Relaxed structures: Hf3Ba on amorphous SiO2

The learned potential PET-MAD made the oxide and the electrode by melting and quenching. DFT then relaxed the atoms toward forces of 0.1 eV/Å.

A periodic stack of oxide and electrode (Ba9Hf28O68Si34), relaxed in r2SCAN:
139
Lattice="10.5 0 0 0 10.5 0 0 0 26.3927" pbc="T T T"
O 6.53 7.369 0.068
O 5.346 4.945 0.412
O 1.788 7.174 0.435
Si 3.117 8.041 0.787
Si 4.958 3.437 0.856
O 9.057 3.48 0.921
O 6.388 2.693 1.078
Si 10.472 4.263 1.124
Si 5.704 6.386 1.057
O 7.614 9.449 1.284
O 1.269 3.318 1.351
O 4.283 7.084 1.368
Si 7.848 2.814 1.786
O 2.927 9.18 1.902
O 3.913 3.411 2.114
O 8.348 1.337 2.156
O 2.398 1.182 2.252
Si 2.413 2.79 2.373
O 10.317 5.222 2.415
O 6.639 6.116 2.365
Si 8.1 10.302 2.562
Si 2.652 10.29 3.033
O 7.615 3.718 3.112
O 9.476 9.667 3.078
Si 7.194 5.202 3.59
O 0.128 7.426 3.779
O 7.046 10.276 3.793
O 2.001 3.218 3.869
Si 10.133 5.898 3.856
O 1.413 9.757 3.903
O 3.838 0.059 4.102
Si 0.021 8.999 4.096
O 8.539 5.855 4.253
O 4.648 7.385 4.447
O 5.952 5.035 4.637
O 0.587 5.164 4.955
Si 1.89 4.187 5.142
Si 4.675 5.892 5.134
O 3.289 5.081 5.205
Si 6.901 10.299 5.4
Si 4.026 0.226 5.719
O 10.091 9.146 5.652
O 5.614 0.699 5.866
Si 5.064 8.085 5.907
O 6.547 8.762 5.881
O 8.226 0.356 6.166
O 0.339 1.133 6.418
O 4.001 9.204 6.357
O 2.979 1.154 6.451
O 1.774 3.405 6.528
O 4.992 6.59 6.639
Si 9.79 10.434 6.645
Si 1.637 1.836 7.313
Ba 10.037 7.139 8.139
O 9.711 9.86 8.135
Ba 3.708 4.75 8.418
Ba 7.204 0.751 8.861
Hf 1.429 2.234 10.137
Hf 0.285 10.151 10.089
Hf 3.347 10.339 10.17
Hf 5.305 7.583 10.898
Hf 1.97 7.874 11.087
Ba 7.389 4.233 11.175
Hf 8.352 8.848 11.358
Hf 4.112 2.525 11.513
Hf 2.059 4.881 11.544
Hf 9.996 6.317 11.758
Hf 5.999 10.348 11.987
Hf 9.437 1.205 12.162
Hf 2.012 0.735 12.68
Hf 4.468 5.542 13.057
Hf 3.851 8.553 13.291
Hf 0.011 9.101 13.393
Hf 6.635 7.605 13.545
Hf 10.348 3.914 13.653
Hf 1.61 6.505 14.003
Hf 2.654 3.361 14.084
Hf 4.535 0.975 14.256
Hf 7.867 10.39 14.434
Hf 9.198 6.571 14.563
Hf 0.126 1.093 15.031
Ba 6.889 3.511 15.146
Hf 2.434 9.536 15.486
Hf 4.361 6.785 15.642
Hf 5.446 9.358 15.991
Hf 9.897 8.873 16.27
Hf 7.475 7.227 17.027
Ba 0.437 5.097 17.208
Ba 3.022 1.728 17.743
Ba 8.039 0.455 18.361
O 7.987 5.831 18.483
Si 10.038 8.31 18.791
Ba 3.032 8.286 19.014
O 10.076 6.878 19.747
O 9.857 4.366 19.777
Si 8.924 5.753 19.775
O 2.496 0.121 19.867
O 0.71 2.112 19.967
O 9.475 9.309 20.171
Si 1.601 0.976 20.827
Si 10.268 3.169 20.771
O 8.9 2.432 21.147
O 8.109 5.723 21.167
O 6.389 2.2 21.603
Si 9.662 9.783 21.692
O 0.513 0.2 21.796
O 2.53 1.972 21.765
O 8.291 0.129 22.066
Si 7.877 1.668 22.111
O 6.097 7.122 22.141
O 0.512 3.58 22.171
O 3.323 7.227 22.185
O 2.872 4.612 22.454
Si 7.267 6.031 22.478
Si 2.033 3.227 22.651
O 6.548 4.665 22.95
O 9.698 8.657 22.862
Si 6.277 3.088 23.007
Si 4.773 7.482 22.976
Si 2.984 5.992 23.273
O 7.636 2.33 23.605
O 4.902 8.962 23.574
O 4.875 2.814 23.699
O 8.201 6.637 23.655
O 4.405 6.289 24.065
O 2.299 2.771 24.198
Si 9.056 7.926 24.154
O 1.769 6.147 24.302
O 3.775 0.581 24.615
Si 3.747 2.187 24.66
Si 4.499 9.695 24.965
O 8.113 8.902 25.051
O 10.238 7.487 25.157
Si 0.909 6.501 25.633
O 3.492 8.736 25.77
O 5.835 9.896 25.851
O 4.103 2.661 26.14
O 0.251 5.145 26.201
Si 7.051 8.903 26.269

A periodic stack of oxide and electrode (Ba9Hf28O68Si34), relaxed in r2SCAN:
139
Lattice="10.5 0 0 0 10.5 0 0 0 27.9015" pbc="T T T"
O 5.005 1.969 0.26
Si 9.378 8 0.889
O 2.888 0.839 1.169
O 7.934 8.694 1.154
Si 6.434 9.276 1.215
O 9.664 6.578 1.64
O 10.455 8.989 1.555
Si 5.505 1.735 1.771
O 6.242 0.292 1.881
O 5.635 8.162 2.082
O 0.779 0.775 2.34
O 6.164 3.12 2.395
Si 2.339 1.23 2.687
O 1.708 6.323 2.655
O 4.178 2.037 2.84
Si 10.405 10.031 2.752
O 3.875 4.742 2.884
Si 0.108 6.067 2.868
O 10.415 4.479 3.055
O 8.881 10.456 3.192
Si 4.83 3.525 3.308
O 1.785 2.616 3.452
Si 2.939 5.888 3.633
Si 5.449 7.68 3.588
O 2.908 0.1 3.777
O 3.95 7.149 3.808
O 9.482 2.324 4.023
Si 0.347 3.228 3.995
O 0.537 9.408 4.113
O 6.509 6.577 4.209
O 10.125 6.849 4.216
Si 8.703 0.985 4.436
O 5.742 8.985 4.522
O 7.126 1.179 4.801
O 5.145 3.658 4.863
O 2.359 5.441 5.059
Si 3.173 0.015 5.357
O 0.567 3.624 5.541
Si 0.338 9.891 5.632
O 9.504 0.341 5.744
O 4.372 1.117 5.679
Si 6.948 6.504 5.782
Si 10.002 7.059 5.807
Si 5.999 1.107 5.984
O 1.706 0.184 6.105
O 8.394 7.123 6.122
Si 5.373 8.915 6.105
O 3.765 9.168 6.104
O 6.898 4.973 6.303
Si 5.623 3.931 6.393
Si 1.483 4.775 6.39
O 0.043 8.501 6.421
O 5.886 7.464 6.648
O 0.232 5.925 6.656
O 6.21 10.169 6.765
O 6.258 2.45 6.86
O 4.56 4.399 7.428
Ba 2.969 2.58 8.432
Ba 8.5 3.039 8.417
Ba 8.351 9.112 8.769
Ba 4.835 6.176 9.36
Ba 0.048 5.616 10.234
Ba 2.291 9.422 10.372
Hf 6.628 0.329 11.338
Hf 4.75 3.158 11.591
Hf 9.157 2.125 11.715
Hf 7.669 4.557 11.854
Hf 6.879 7.78 11.903
Hf 1.665 2.301 11.956
Hf 2.664 5.102 12.442
Hf 9.305 9.641 12.393
Hf 4.215 0.564 12.822
Hf 0.784 7.381 13.277
Hf 4.127 8.13 13.516
Hf 6.567 2.308 13.614
Hf 5.577 5.379 13.615
Hf 0.053 4.027 13.745
Hf 1.484 0.158 14.088
Hf 8.337 6.651 14.17
Hf 6.811 9.73 14.305
Hf 3.189 2.821 14.493
Hf 9.153 1.31 14.615
Hf 9.712 8.985 15.184
Hf 3.119 5.689 15.295
Hf 7.99 4.157 15.589
Hf 2.163 8.315 15.722
Hf 4.228 10.342 15.71
Hf 0.18 6.09 15.867
Hf 5.586 7.275 15.897
Hf 6.751 1.546 16.35
Hf 5.217 4.182 16.448
Ba 0.885 1.338 17.698
Ba 8.069 8.535 18.348
Ba 2.782 7.112 18.866
O 8.02 10.281 20.19
Si 0.378 9.425 20.539
O 0.594 0.576 20.967
O 7.181 8.028 21.181
O 1.874 8.845 21.201
Si 8.153 9.413 21.487
O 4.521 8.506 21.666
O 9.719 8.923 21.684
O 5.443 6.029 21.826
O 2.905 6.549 21.762
Si 5.871 7.609 22.015
Si 2.97 8.166 22.121
O 1.227 2.737 22.242
Si 0.725 1.198 22.434
O 3.482 4.119 22.415
Si 4.03 5.627 22.531
O 7.588 9.913 22.959
Si 2.103 3.707 23.184
O 1.683 0.369 23.524
O 9.939 1.058 23.488
O 1.255 5.039 23.624
O 6.174 7.83 23.592
O 2.783 8.276 23.73
O 4.117 6.069 24.097
Si 7.015 9.072 24.207
Si 0.44 0.366 24.62
O 2.493 2.952 24.559
Si 3.342 7.27 24.886
Si 0.929 5.608 25.124
O 10.185 6.655 25.053
O 8.186 8.426 25.117
O 5.991 9.932 25.142
O 0.084 9.413 25.242
Si 9.675 8.103 25.621
O 2.153 6.521 25.692
O 0.675 1.471 25.808
Si 1.598 2.817 25.904
O 4.202 8.136 25.938
O 0.782 4.243 26.048
Si 4.939 9.531 26.309
O 3.834 0.195 26.613
O 2.634 2.57 27.119
O 9.642 7.903 27.223
Si 3.548 1.373 27.696
O 5.801 9.31 27.655
